Relaxed point defects in InNaP2S6 (R3)

Each is one defect in a periodic cell, named by the atoms that it adds and removes. Nearby atoms may have rearranged, and its site needn't be the most stable one. Unless it was free, the lattice is the bulk crystal's, which may come from another functional.

In in place of one S atom (In6Na5P10S29, charge +2, atomic moments summing to 0.7 μB), loosely relaxed in r2SCAN+rVV10:
50
Lattice="0 -7.2052 -6.5644 9.3598 -5.4039 0 -3.1199 -9.0065 6.5644" pbc="T T T"
In 9.327 -12.666 -6.483
Na 6.251 -10.86 -6.514
P 3.127 -9.049 -5.539
S 4.035 -10.742 -4.919
S 1.219 -8.947 -4.873
S 7.276 -12.817 -4.844
S -1.309 -12.448 -1.71
S 1.966 -11.105 -1.66
S 8.314 -10.99 -1.744
S -0.847 -8.967 -1.701
S 5.387 -8.954 -1.722
S 1.951 -7.086 -1.71
S 8.177 -7.075 -1.677
S 5.147 -5.58 -1.688
S 2.236 -3.624 -1.74
S 5.036 -12.48 -1.649
S 4.922 -16.462 -1.534
S 2.289 -14.474 -1.42
P 6.145 -18.061 -1.055
P 0.017 -7.21 -1.141
P 6.235 -7.205 -1.12
P 3.123 -12.642 -1.034
Na 3.124 -9.026 -0.155
Na -0.106 -14.423 -0.091
Na 6.272 -14.388 -0.074
In 6.349 -10.759 -0.061
In -0.085 -10.844 -0.02
In 3.132 -5.451 0.012
Na 0.016 -3.609 -0.033
In 3.3 -16.067 0.533
P -0.01 -7.165 1.102
P 6.227 -7.244 1.118
P 6.242 -18.063 1.181
P 3.158 -12.567 1.204
S 1.011 -16.365 1.61
S 0.887 -8.965 1.599
S -2.202 -14.373 1.719
S 7.419 -12.51 1.679
S -2.091 -10.979 1.688
S 4.196 -10.884 1.693
S 7.131 -8.969 1.693
S 4.278 -7.164 1.685
S 1.079 -5.582 1.707
S 4.316 -18.019 1.844
S 1.226 -12.457 1.844
S 4.184 -14.176 1.917
In 2.268 -10.226 3.691
S -1.191 -9.215 4.83
S 5.314 -12.59 4.916
P -0.094 -10.836 5.347

P in place of one Na atom (In5Na4P11S30, charge +2), loosely relaxed in r2SCAN+rVV10:
50
Lattice="0 -7.2052 -6.5644 9.3598 -5.4039 0 -3.1199 -9.0065 6.5644" pbc="T T T"
P 3.101 -8.968 -5.462
S 7.28 -12.778 -4.866
S 1.168 -8.903 -4.89
S 4.048 -10.621 -4.826
S 5.288 -16.427 -1.732
S 4.96 -12.559 -1.738
S 1.996 -10.975 -1.681
S 8.221 -11.003 -1.715
S -0.857 -8.958 -1.7
S 5.364 -8.957 -1.696
S 8.169 -7.081 -1.7
S 1.922 -7.009 -1.705
S 5.131 -5.58 -1.694
S 2.271 -3.43 -1.716
S 2.061 -14.384 -1.566
S -1.065 -12.645 -1.581
P 6.272 -18.082 -1.104
P 3.053 -12.593 -1.114
P -0.016 -7.187 -1.132
P 6.218 -7.202 -1.116
Na 6.263 -14.385 -0.056
Na -0.016 -3.622 -0.061
In 3.253 -16.295 0.024
P 0.051 -14.427 -0.024
In 6.224 -10.812 0.014
In 0.012 -10.711 0.034
Na 3.119 -8.966 -0.046
In 9.29 -5.461 0.029
In 3.119 -5.391 0.036
Na 6.226 -3.642 -0.028
P 6.317 -18.016 1.106
P 3.107 -12.683 1.093
P -0.01 -7.191 1.104
P 6.224 -7.219 1.12
S 1.003 -16.217 1.572
S -2.04 -14.35 1.611
S 1.088 -12.697 1.593
S 4.389 -18.033 1.721
S 4.041 -14.389 1.662
S 7.405 -12.514 1.692
S 4.067 -11.021 1.701
S -2.049 -10.948 1.669
S 7.107 -8.955 1.691
S 0.908 -8.913 1.706
S 4.282 -7.096 1.7
S 1.045 -5.547 1.678
S 5.387 -12.597 4.895
S 2.008 -10.672 4.881
S -0.961 -9.002 4.985
P 0.069 -10.754 5.459

P in place of one Na atom (In5Na4P11S30, charge +4), loosely relaxed in r2SCAN+rVV10:
50
Lattice="0 -7.2052 -6.5644 9.3598 -5.4039 0 -3.1199 -9.0065 6.5644" pbc="T T T"
P 3.07 -8.9 -5.444
S 1.135 -8.888 -4.91
S 7.257 -12.781 -4.835
S 4.061 -10.498 -4.784
S 4.866 -12.624 -1.769
S 8.181 -11.017 -1.758
S 2.296 -3.293 -1.75
S 5.435 -16.481 -1.746
S 1.97 -10.955 -1.661
S 5.331 -8.954 -1.712
S -0.871 -8.948 -1.728
S 8.138 -7.094 -1.724
S 1.907 -6.974 -1.726
S 5.112 -5.565 -1.693
S 1.896 -14.394 -1.496
S -0.949 -12.818 -1.504
P 6.331 -18.17 -1.1
P 2.984 -12.597 -1.119
P -0.03 -7.173 -1.15
P 6.185 -7.201 -1.112
Na 6.276 -14.344 -0.068
Na -0.045 -3.634 -0.108
In 3.373 -16.36 0.028
P 0.049 -14.448 -0.005
In 6.219 -10.792 -0.008
In 0.027 -10.608 0.027
Na 3.118 -8.945 -0.035
In 9.196 -5.523 0.036
In 3.107 -5.402 0.037
Na 6.212 -3.67 0.003
P 6.418 -18.027 1.108
P 3.073 -12.773 1.084
P -0.023 -7.153 1.092
P 6.201 -7.222 1.126
S 0.938 -16.063 1.527
S -1.853 -14.379 1.546
S 0.994 -12.847 1.517
S 4.05 -14.461 1.639
S -1.999 -10.936 1.648
S 7.388 -12.479 1.687
S 3.957 -11.11 1.738
S 7.076 -8.967 1.686
S 0.907 -8.871 1.723
S 4.263 -7.073 1.711
S 1.033 -5.504 1.667
S 4.512 -18.125 1.757
S 5.394 -12.646 4.912
S 2.081 -10.652 4.925
S -0.865 -8.848 5.068
P 0.133 -10.681 5.48

P in place of one Na atom (In5Na4P11S30, charge -2), loosely relaxed in r2SCAN+rVV10:
50
Lattice="0 -7.2052 -6.5644 9.3598 -5.4039 0 -3.1199 -9.0065 6.5644" pbc="T T T"
Na 6.377 -10.746 -6.324
P 3.162 -9.013 -5.585
S 1.212 -8.937 -5.039
S 7.468 -12.833 -4.922
S 4.018 -10.741 -4.895
S 0.409 -5.134 -4.383
S -1.258 -12.291 -1.907
S 2.116 -14.256 -1.654
S 5.037 -12.467 -1.679
S 2.044 -10.928 -1.683
S -0.844 -8.972 -1.699
S 8.261 -7.202 -1.714
S 1.941 -7.096 -1.709
S 5.291 -5.579 -1.665
S 2.33 -3.689 -1.71
S 8.239 -11.018 -1.604
S 5.397 -8.963 -1.639
S 5.229 -16.49 -1.521
P 3.082 -12.572 -1.114
P 0.002 -7.245 -1.113
P 6.324 -7.231 -1.112
P 6.435 -18.282 -0.792
In 3.118 -16.145 -0.179
Na 6.243 -14.415 -0.077
In -0.059 -11.041 -0.033
Na 3.126 -8.984 -0.024
In 3.219 -5.43 0.006
Na 0.068 -3.676 -0.03
In 6.231 -10.838 0.089
P -1.445 -14.251 0.444
P 3.123 -12.559 1.116
P 0.041 -7.273 1.109
P 6.357 -7.21 1.107
P 5.95 -17.79 1.357
S 1.015 -16.345 1.485
S 0.915 -9.01 1.623
S 4.017 -14.273 1.655
S 7.463 -12.563 1.711
S 1.199 -12.516 1.704
S -2.1 -10.855 1.716
S 4.185 -10.906 1.684
S 7.195 -8.961 1.688
S 4.396 -7.111 1.676
S 1.117 -5.638 1.662
S 4.045 -17.558 1.921
S -0.873 -9.379 4.528
S 5.254 -12.544 4.93
S 2.08 -10.885 4.86
P 0.113 -10.917 5.31
In -2.853 -9.022 6.248

P in place of one Na atom (In5Na4P11S30, charge +3, atomic moments summing to 0.7 μB), loosely relaxed in r2SCAN+rVV10:
50
Lattice="0 -7.2052 -6.5644 9.3598 -5.4039 0 -3.1199 -9.0065 6.5644" pbc="T T T"
P 3.085 -8.942 -5.454
S 1.15 -8.899 -4.904
S 7.268 -12.779 -4.846
S 4.054 -10.568 -4.805
S 4.914 -12.594 -1.753
S 5.361 -16.448 -1.739
S 1.983 -10.969 -1.671
S 8.197 -11.018 -1.742
S -0.868 -8.958 -1.718
S 5.346 -8.949 -1.71
S 8.154 -7.081 -1.713
S 1.914 -6.995 -1.718
S 5.121 -5.567 -1.691
S 2.284 -3.364 -1.729
S -1.017 -12.722 -1.558
S 1.987 -14.393 -1.53
P 6.301 -18.123 -1.102
P 3.021 -12.596 -1.112
P -0.023 -7.186 -1.146
P 6.201 -7.197 -1.114
Na 6.272 -14.363 -0.053
Na -0.042 -3.631 -0.093
In 3.318 -16.324 0.026
P 0.058 -14.445 -0.013
In 6.215 -10.801 -0.004
In 0.015 -10.669 0.026
Na 3.115 -8.955 -0.038
In 9.244 -5.485 0.038
In 3.11 -5.396 0.036
Na 6.225 -3.654 -0.009
P 6.362 -18.019 1.11
P 3.097 -12.724 1.095
P -0.018 -7.174 1.094
P 6.214 -7.219 1.124
S 0.97 -16.147 1.543
S -1.963 -14.361 1.592
S 1.055 -12.765 1.563
S 4.444 -18.073 1.744
S 4.047 -14.424 1.656
S 7.396 -12.492 1.687
S 4.024 -11.059 1.717
S -2.023 -10.942 1.664
S 7.088 -8.963 1.687
S 0.905 -8.894 1.712
S 4.273 -7.082 1.706
S 1.035 -5.526 1.67
S 5.392 -12.621 4.902
S 2.05 -10.664 4.902
S -0.903 -8.926 5.03
P 0.107 -10.721 5.468

P in place of one Na atom (In5Na4P11S30, charge +1, atomic moments summing to 0.5 μB), loosely relaxed in r2SCAN+rVV10:
50
Lattice="0 -7.2052 -6.5644 9.3598 -5.4039 0 -3.1199 -9.0065 6.5644" pbc="T T T"
P 3.136 -9.059 -5.412
S 7.316 -12.78 -4.887
S 4.025 -10.797 -4.868
S 1.194 -8.936 -4.851
S 5.003 -12.494 -1.756
S -1.258 -12.365 -1.809
S -0.909 -8.887 -1.753
S 1.992 -10.944 -1.707
S 8.256 -10.94 -1.696
S 5.39 -8.972 -1.668
S 8.197 -7.064 -1.681
S 1.92 -7.045 -1.709
S 5.15 -5.607 -1.705
S 2.261 -3.52 -1.686
S 5.063 -16.386 -1.636
S 2.096 -14.323 -1.517
P 6.208 -17.997 -1.131
P 3.105 -12.514 -1.134
P -0.022 -7.16 -1.145
P 6.254 -7.208 -1.115
Na 6.208 -14.394 -0.078
P 0.417 -14.205 -0.058
In -0.127 -10.708 -0.079
Na 3.107 -8.979 -0.054
In -3.05 -16.201 0.037
In 6.271 -10.775 0.035
In 3.119 -5.41 0.008
Na 6.25 -3.659 -0.046
Na 0.005 -3.59 -0.008
In 3.153 -16.405 0.176
P 6.299 -18.042 1.104
P 3.175 -12.66 1.08
P -0.024 -7.214 1.089
P 6.247 -7.209 1.118
S 1.107 -12.711 1.474
S 0.862 -8.963 1.642
S 4.038 -14.369 1.686
S -2.079 -14.321 1.658
S 7.386 -12.539 1.665
S -2.071 -10.955 1.663
S 4.075 -10.991 1.72
S 7.117 -8.944 1.723
S 4.297 -7.125 1.683
S 1.043 -5.6 1.689
S 4.377 -18.056 1.766
S 1.104 -16.48 1.805
S 5.394 -12.563 4.887
S 1.958 -10.678 4.908
S -1.015 -9.137 4.917
P 0.013 -10.797 5.482

P in place of one Na atom (In5Na4P11S30, charge -1, atomic moments summing to 0.6 μB), loosely relaxed in r2SCAN+rVV10:
50
Lattice="0 -7.2052 -6.5644 9.3598 -5.4039 0 -3.1199 -9.0065 6.5644" pbc="T T T"
Na 6.38 -10.772 -6.414
P 3.193 -9.043 -5.564
S 1.244 -9.007 -4.984
S 7.475 -12.852 -4.949
S 4.074 -10.757 -4.894
S -1.206 -12.208 -1.824
S 8.22 -7.221 -1.755
S 2.119 -14.274 -1.711
S 5.029 -12.48 -1.689
S 2.061 -10.917 -1.706
S 5.354 -8.962 -1.669
S -0.854 -8.942 -1.678
S 1.942 -7.084 -1.693
S 5.272 -5.576 -1.683
S 2.322 -3.679 -1.69
S 8.232 -10.998 -1.636
S 5.222 -16.503 -1.53
P 3.065 -12.588 -1.146
P -0.002 -7.206 -1.112
P 6.279 -7.24 -1.132
P 6.473 -18.195 -0.801
In 3.088 -16.146 -0.194
Na 6.205 -14.393 -0.081
In 0.01 -10.87 -0.008
Na 3.129 -8.985 -0.009
In 3.215 -5.429 0.018
Na 0.036 -3.69 -0.029
In 6.192 -10.84 0.052
P -1.493 -14.416 0.447
P 3.064 -12.595 1.084
P 0.027 -7.223 1.115
P 6.336 -7.233 1.093
P 6.064 -17.708 1.359
S 1.04 -16.365 1.511
S 3.948 -14.315 1.633
S 1.119 -12.533 1.649
S 7.448 -12.521 1.711
S 4.134 -10.962 1.684
S 0.924 -8.954 1.654
S 7.163 -8.983 1.681
S 4.394 -7.11 1.691
S 1.11 -5.597 1.668
S -2.098 -10.743 1.765
S 4.135 -17.658 1.854
S -2.513 -14.066 2.213
S -0.914 -9.369 4.605
S 2.063 -10.862 4.829
S 5.409 -12.571 4.993
P 0.107 -10.915 5.328
In -2.938 -9.23 6.332

P in place of one In atom (In4Na5P11S30, charge +2), loosely relaxed in r2SCAN+rVV10:
50
Lattice="0 -7.2052 -6.5644 9.3598 -5.4039 0 -3.1199 -9.0065 6.5644" pbc="T T T"
P 3.001 -8.9 -5.468
S 7.547 -12.687 -5.086
S 0.944 -8.681 -5.066
S 3.75 -10.653 -4.823
S 5.019 -16.624 -1.746
S 2.346 -14.375 -1.692
S -1.229 -12.527 -1.735
S 5.104 -12.434 -1.688
S 2.057 -10.989 -1.669
S 8.295 -11.032 -1.694
S -0.82 -9.011 -1.699
S 5.58 -8.894 -1.713
S 1.971 -7.112 -1.696
S 5.177 -5.529 -1.706
S 2.176 -3.525 -1.7
S 8.339 -6.892 -1.518
P 6.228 -18.115 -1.129
P 3.164 -12.6 -1.115
P 0.019 -7.25 -1.118
P 6.279 -7.111 -1.103
Na 6.245 -14.517 -0.11
Na 0.045 -14.374 -0.096
In 0.064 -10.84 0.019
Na 3.212 -8.99 0.016
In 3.069 -5.414 -0.022
Na -0.026 -3.677 0.004
In 3.084 -16.181 0.088
In 6.293 -10.867 0.064
P 6.174 -18.122 1.078
P 3.157 -12.637 1.119
P 0.012 -7.268 1.115
P 6.335 -7.171 1.104
S -2.331 -14.602 1.48
S 4.267 -17.978 1.722
S 0.958 -16.316 1.706
S 4.064 -14.372 1.695
S 1.213 -12.557 1.698
S 7.425 -12.592 1.685
S -2.037 -11.184 1.7
S 4.219 -11.005 1.712
S 0.893 -8.995 1.715
S 7.159 -8.891 1.737
S 4.441 -6.908 1.746
S 1.079 -5.632 1.691
S 1.751 -10.52 4.847
S 5.39 -12.813 5.042
S -1.378 -9.115 5.004
P -0.15 -10.775 5.452
P 6.203 -14.396 6.535
Na 2.949 -12.517 6.553

P in place of one In atom (In4Na5P11S30, charge -2), loosely relaxed in r2SCAN+rVV10:
50
Lattice="0 -7.2052 -6.5644 9.3598 -5.4039 0 -3.1199 -9.0065 6.5644" pbc="T T T"
P 3.207 -9.047 -5.465
S 7.422 -12.968 -5.179
S 1.251 -8.943 -4.996
S 4.097 -10.765 -4.849
S 4.965 -12.587 -1.658
S 8.173 -10.98 -1.719
S 4.939 -9.097 -1.684
S -0.976 -8.939 -1.673
S 1.83 -7.065 -1.694
S 4.93 -5.653 -1.685
S 2.349 -3.482 -1.69
S 5.234 -16.278 -1.61
S 2.125 -14.359 -1.584
S -1.17 -12.486 -1.617
S 1.975 -11.004 -1.635
P 6.055 -7.352 -1.402
P 6.222 -17.988 -1.057
P 3.031 -12.635 -1.054
P -0.096 -7.194 -1.144
In 6.091 -10.776 -0.095
Na 0.027 -3.646 -0.053
In 3.151 -16.235 0.018
In -0.093 -10.802 0.043
Na 6.372 -3.721 -0.015
Na 6.189 -14.337 0.093
Na 2.977 -8.975 0.104
In 3.115 -5.4 0.076
Na -0.136 -14.42 0.219
P 6.196 -7.261 0.846
P -0.079 -7.178 1.093
P 6.257 -17.983 1.198
P 3.055 -12.596 1.178
S 7.053 -9.004 1.502
S 4.288 -17.848 1.737
S 1.117 -16.414 1.718
S 7.369 -12.437 1.704
S 4.12 -10.966 1.708
S -2.107 -10.846 1.687
S 0.808 -8.904 1.685
S 4.323 -7.13 1.676
S 1.012 -5.561 1.676
S 3.943 -14.32 1.755
S 1.122 -12.474 1.761
S -2.274 -14.211 1.895
S 5.79 -16.009 4.843
S 5.407 -12.451 4.828
S 2.15 -10.808 4.924
S -0.646 -9.069 4.896
P 0.183 -10.797 5.447
P -2.975 -9.362 6.182

P in place of one In atom (In4Na5P11S30, charge +1, atomic moments summing to 0.6 μB), loosely relaxed in r2SCAN+rVV10:
50
Lattice="0 -7.2052 -6.5644 9.3598 -5.4039 0 -3.1199 -9.0065 6.5644" pbc="T T T"
P 3.032 -8.938 -5.468
S 7.475 -12.734 -5.018
S 1.027 -8.744 -5.001
S 3.844 -10.681 -4.843
S 5.062 -16.547 -1.729
S 2.315 -14.37 -1.685
S -1.215 -12.505 -1.727
S 5.092 -12.454 -1.688
S 2.048 -10.988 -1.662
S 8.29 -11.012 -1.69
S -0.835 -8.992 -1.695
S 5.502 -8.919 -1.69
S 1.96 -7.1 -1.681
S 5.166 -5.548 -1.704
S 2.206 -3.547 -1.693
S 8.275 -6.939 -1.583
P 6.228 -18.086 -1.122
P 3.151 -12.605 -1.116
P 0.009 -7.234 -1.119
P 6.267 -7.141 -1.107
Na 6.242 -14.494 -0.091
Na -0.003 -14.401 -0.093
In 0.029 -10.839 0.02
In 6.276 -10.844 0.049
Na 3.181 -8.989 0.022
In 3.097 -5.406 -0.007
Na -0.019 -3.626 -0.006
In 3.095 -16.205 0.068
P 6.194 -18.093 1.091
P 3.143 -12.63 1.116
P 0.003 -7.253 1.112
P 6.308 -7.184 1.105
S -2.317 -14.516 1.553
S 4.274 -17.955 1.721
S 0.991 -16.336 1.684
S 4.045 -14.363 1.684
S 1.196 -12.557 1.685
S 7.416 -12.574 1.679
S -2.054 -11.106 1.69
S 4.2 -10.997 1.707
S 0.888 -8.979 1.709
S 7.143 -8.917 1.722
S 4.392 -6.985 1.731
S 1.066 -5.615 1.679
S 1.814 -10.578 4.86
S -1.296 -9.166 4.946
S 5.4 -12.731 4.984
P -0.108 -10.788 5.446
P 6.207 -14.403 6.541
Na 3.023 -12.556 6.547

P in place of one In atom (In4Na5P11S30, charge -1, atomic moments summing to 0.6 μB), loosely relaxed in r2SCAN+rVV10:
50
Lattice="0 -7.2052 -6.5644 9.3598 -5.4039 0 -3.1199 -9.0065 6.5644" pbc="T T T"
Na 6.328 -10.857 -6.553
P 3.139 -9.025 -5.494
S 7.486 -12.903 -5.096
S 1.16 -8.938 -5.004
S 4.002 -10.751 -4.868
S 4.985 -12.542 -1.679
S 8.203 -11.024 -1.72
S 5.201 -9.067 -1.705
S -0.904 -8.969 -1.684
S 1.896 -7.091 -1.711
S 5.057 -5.598 -1.699
S 2.29 -3.536 -1.726
S 5.161 -16.356 -1.646
S 2.151 -14.36 -1.617
S -1.188 -12.473 -1.626
S 1.989 -10.992 -1.632
S 8.553 -6.951 -1.567
P 6.152 -7.272 -1.31
P 6.216 -18.009 -1.05
P 3.05 -12.627 -1.076
P -0.041 -7.218 -1.142
P 0.043 -0.284 -0.163
Na 0.022 -3.677 -0.09
In 3.125 -16.218 0.026
Na 6.195 -14.383 0
In 6.169 -10.827 -0.026
Na 3.087 -8.98 0.033
In 3.121 -5.394 0.002
Na -0.152 -14.431 0.116
In -0.072 -10.821 0.067
P 6.283 -7.252 0.937
P -0.02 -7.197 1.093
P 6.251 -17.977 1.198
P 3.082 -12.602 1.154
S 7.125 -8.988 1.574
S 4.381 -7.077 1.649
S 4.277 -17.839 1.735
S 1.042 -16.397 1.696
S 3.977 -14.325 1.725
S 1.145 -12.505 1.739
S 7.409 -12.489 1.689
S 4.15 -10.968 1.701
S -2.112 -10.848 1.693
S 0.875 -8.915 1.682
S 1.059 -5.569 1.665
S -2.261 -14.207 1.888
S 5.406 -12.518 4.877
S 2.018 -10.723 4.892
S -0.964 -9.17 4.877
P 0.06 -10.816 5.417

P in place of one S atom (In5Na5P11S29, charge +1), loosely relaxed in r2SCAN+rVV10:
50
Lattice="0 -7.2052 -6.5644 9.3598 -5.4039 0 -3.1199 -9.0065 6.5644" pbc="T T T"
In 0.025 -7.194 -6.168
P 3.123 -9.074 -5.402
S 7.117 -12.777 -4.801
S 4.076 -10.772 -4.836
S 1.181 -9.129 -4.819
P 0.814 -5.361 -4.268
S 8.718 -11.058 -2.618
S -0.775 -8.982 -1.902
S 2.202 -7.165 -1.86
S 2.348 -14.379 -1.679
S 1.947 -11.036 -1.707
S 5.545 -9.009 -1.684
S 5.18 -5.602 -1.708
S 2.34 -3.553 -1.696
S 5.047 -12.362 -1.624
S 8.228 -6.928 -1.596
S 5.126 -16.509 -1.544
S -1.209 -12.51 -1.531
P 0.235 -7.281 -1.534
P 3.095 -12.589 -1.092
P 6.295 -7.188 -1.1
P 6.228 -18.084 -0.9
Na -0.064 -3.604 -0.286
Na 6.237 -14.423 -0.201
Na 3.106 -9.059 -0.177
Na 0.083 -14.479 -0.084
In 3.216 -5.381 0.001
In 3.089 -16.194 0.141
In -0.034 -10.816 0.056
In 5.94 -10.679 0.238
P 0.013 -7.093 0.741
P 3.043 -12.61 1.145
P 6.182 -7.23 1.125
S 7.426 -12.466 1.32
P 6.175 -17.939 1.379
S 1.007 -5.476 1.412
S 0.853 -8.795 1.471
S 4.221 -7.222 1.633
S 4.03 -14.278 1.724
S 1.094 -12.553 1.71
S 7.147 -8.925 1.709
S 0.99 -16.398 1.755
S 3.966 -10.905 1.797
S -2.11 -10.848 1.764
S 4.213 -17.863 1.858
S 1.934 -10.596 4.929
S -1.169 -9.21 5.017
S 5.453 -12.647 5.102
P -0.003 -10.792 5.501
Na 3.115 -12.574 6.532

P in place of one S atom (In5Na5P11S29, charge +3), loosely relaxed in r2SCAN+rVV10:
50
Lattice="0 -7.2052 -6.5644 9.3598 -5.4039 0 -3.1199 -9.0065 6.5644" pbc="T T T"
P 3.196 -9.033 -5.855
S 4.038 -10.722 -5.142
S 1.311 -8.9 -5.133
S 7.325 -12.77 -4.881
S 2.097 -3.712 -1.892
S -1.321 -12.512 -1.816
S 5.357 -8.978 -1.665
S -0.966 -8.896 -1.669
S 8.162 -7.133 -1.692
S 5.15 -5.614 -1.719
S 8.354 -11.002 -1.591
S 1.942 -7.205 -1.621
S 5.015 -16.383 -1.55
S 5.025 -12.442 -1.478
S 2.008 -10.996 -1.439
S 2.32 -14.351 -1.311
P 6.132 -18.039 -1.104
P 6.227 -7.23 -1.11
P 0.021 -7.242 -1.013
P 3.124 -12.574 -0.822
Na -0.18 -14.527 -0.292
In -0.247 -10.844 -0.251
In 6.331 -10.705 0.04
In 3.166 -5.49 -0.046
In 9.272 -5.438 -0.044
Na 0.039 -3.636 0.022
Na 6.262 -14.354 0.106
Na 3.208 -9.007 0.086
In 3.416 -16.067 0.445
P 6.282 -18.125 1.13
P 6.253 -7.196 1.13
P -0.02 -7.155 1.271
S 1.074 -16.387 1.361
P 3.359 -12.472 1.441
S -2.161 -14.44 1.629
S -1.984 -11.067 1.624
S 0.855 -9.156 1.666
S 7.183 -8.906 1.729
S 4.32 -7.073 1.739
S 4.378 -18.017 1.828
S 7.434 -12.493 1.834
S 1.156 -5.647 1.828
S 4.383 -10.824 1.89
S 4.168 -14.219 2.064
S 1.392 -12.255 2.346
P 1.546 -10.441 3.42
S -1.332 -9.212 4.566
S 5.274 -12.555 4.855
P -0.267 -10.877 4.932
Na 3.176 -12.634 6.546

P in place of one S atom (In5Na5P11S29, charge -1), loosely relaxed in r2SCAN+rVV10:
50
Lattice="0 -7.2052 -6.5644 9.3598 -5.4039 0 -3.1199 -9.0065 6.5644" pbc="T T T"
In 0.063 -7.054 -6.346
P 3.125 -9.039 -5.447
S 4.072 -10.745 -4.877
S 7.219 -12.777 -4.799
S 1.2 -9.027 -4.848
S 5.13 -16.374 -1.692
S 2.277 -14.373 -1.661
S -1.189 -12.425 -1.706
S 5.041 -12.447 -1.681
S 1.992 -11.007 -1.672
S 8.246 -10.985 -1.68
S -0.85 -8.952 -1.674
S 5.443 -8.937 -1.672
S 1.931 -7.057 -1.673
S 5.142 -5.581 -1.666
S 2.276 -3.577 -1.677
S 8.205 -6.959 -1.589
P 6.227 -17.992 -1.109
P 3.103 -12.607 -1.105
P -0.012 -7.195 -1.119
P 6.263 -7.171 -1.078
Na -0.014 -14.404 -0.087
Na 6.218 -14.399 -0.066
Na 3.119 -9.021 -0.102
Na -0.011 -3.57 -0.076
In 3.142 -16.244 0.057
In -0.051 -10.831 0.071
In 6.25 -10.804 0.054
In 3.132 -5.397 0.052
P 6.285 -18.062 1.134
P 3.116 -12.606 1.124
P -0.002 -7.214 1.11
P 6.21 -7.202 1.151
S 4.291 -17.908 1.67
S 1.026 -16.379 1.671
S 4.027 -14.315 1.706
S 1.174 -12.545 1.695
S 7.418 -12.548 1.698
S -2.108 -10.911 1.656
S 4.153 -10.944 1.668
S 0.923 -8.922 1.683
S 7.13 -8.928 1.708
S 4.248 -7.176 1.683
S 1.024 -5.553 1.666
P -2.114 -14.349 1.83
S 5.411 -12.537 4.853
S 1.935 -10.676 4.881
S -1.115 -9.228 4.886
P -0.007 -10.816 5.452
Na 3.163 -12.611 6.514

P in place of one S atom (In5Na5P11S29, charge -3), loosely relaxed in r2SCAN+rVV10:
50
Lattice="0 -7.2052 -6.5644 9.3598 -5.4039 0 -3.1199 -9.0065 6.5644" pbc="T T T"
P 3.1 -8.948 -5.485
S 7.242 -12.746 -4.956
S 4.013 -10.672 -4.892
S 1.16 -8.871 -4.878
S 2.323 -10.982 -1.763
S -0.839 -8.702 -1.831
S 5.222 -16.399 -1.675
S 2.325 -14.315 -1.734
S -1.277 -12.638 -1.745
S 5.241 -12.639 -1.655
S 8.347 -10.776 -1.656
S 8.087 -7.102 -1.722
S 5.106 -5.584 -1.714
S 5.247 -8.947 -1.637
S 1.977 -7.002 -1.614
S 2.197 -3.486 -1.648
P 6.21 -18.071 -1.107
P 3.25 -12.616 -1.147
P 6.158 -7.206 -1.129
P 0.001 -7.074 -1.112
In 3.056 -16.323 -0.102
In 6.252 -10.847 -0.065
Na 6.486 -14.545 -0.001
Na 0.031 -14.352 -0.047
In 3.056 -5.293 0.034
Na -0.043 -3.445 -0.016
Na 3.009 -9.055 0.111
In 0.062 -10.801 0.156
P 6.125 -18.083 1.15
P 3.237 -12.765 1.094
P 6.183 -7.182 1.095
P 0.044 -7.041 1.15
S 4.206 -14.499 1.538
S 4.158 -18.087 1.651
S 1.003 -16.328 1.7
S -2.279 -14.412 1.668
S 7.432 -12.43 1.654
S 4.262 -11.079 1.656
S 7.068 -8.902 1.672
S 4.246 -7.067 1.676
S 0.987 -5.298 1.651
S 1.397 -12.794 1.826
S -2.292 -11.116 1.901
S 0.985 -8.581 1.949
P 1.991 -10.659 4.719
S 5.232 -12.586 4.89
S -1.145 -9.137 4.894
P 0.057 -10.748 5.4
In 6.221 -14.374 6.515
Na 3.013 -12.616 6.46

P in place of one S atom (In5Na5P11S29, charge +2, atomic moments summing to 0.5 μB), loosely relaxed in r2SCAN+rVV10:
50
Lattice="0 -7.2052 -6.5644 9.3598 -5.4039 0 -3.1199 -9.0065 6.5644" pbc="T T T"
P 3.129 -9.034 -5.433
S 7.252 -12.776 -4.906
S 1.167 -9.007 -4.865
S 4.033 -10.745 -4.832
P 0.752 -5.309 -4.146
S 8.711 -11.001 -2.575
S -0.782 -8.963 -1.912
S 2.2 -7.148 -1.861
S 2.335 -14.359 -1.699
S 1.957 -11.009 -1.69
S 5.471 -9.032 -1.673
S 8.19 -7.098 -1.739
S 5.201 -5.598 -1.714
S 2.31 -3.558 -1.672
S 5.047 -12.364 -1.61
S 5.152 -16.52 -1.533
S -1.204 -12.517 -1.496
P 0.242 -7.298 -1.494
P 3.092 -12.579 -1.086
P 6.257 -7.227 -1.129
P 6.245 -18.079 -0.849
Na 6.241 -14.41 -0.172
Na -0.068 -3.647 -0.193
Na 0.082 -14.482 -0.084
Na 3.106 -9.023 -0.119
Na 3.099 -19.761 0.003
In 3.23 -5.38 0.005
In -0.018 -0.23 0.042
In 3.084 -16.162 0.093
In -0.004 -10.822 0.07
In 5.922 -10.696 0.261
P 0.013 -7.094 0.784
P 6.229 -7.229 1.104
P 3.036 -12.615 1.155
P 6.125 -17.878 1.424
S 7.43 -12.465 1.36
S 0.849 -8.806 1.495
S 1.046 -5.504 1.461
S 1.005 -16.374 1.727
S 4.021 -14.285 1.721
S 1.084 -12.561 1.72
S 7.155 -8.931 1.708
S 4.289 -7.159 1.669
S 3.958 -10.915 1.823
S -2.102 -10.847 1.821
S 4.163 -17.834 1.859
S 1.953 -10.628 4.899
S -1.104 -9.197 4.92
S 5.436 -12.64 5.141
P 0.021 -10.797 5.462
